Relaxed crystal structures

Ni6PtSb (P-6m2), relaxed in r2SCAN:
{"group": "P-6m2", "cell": {"a": 5.166, "c": 4.227}, "sites": [["Sb", "1c", "1/3", "2/3", 0], ["Pt", "1f", "2/3", "1/3", 0.5], ["Ni", "3j", 0.8359, 0.1641, 0], ["Ni", "3k", 0.1588, 0.8412, 0.5]]}
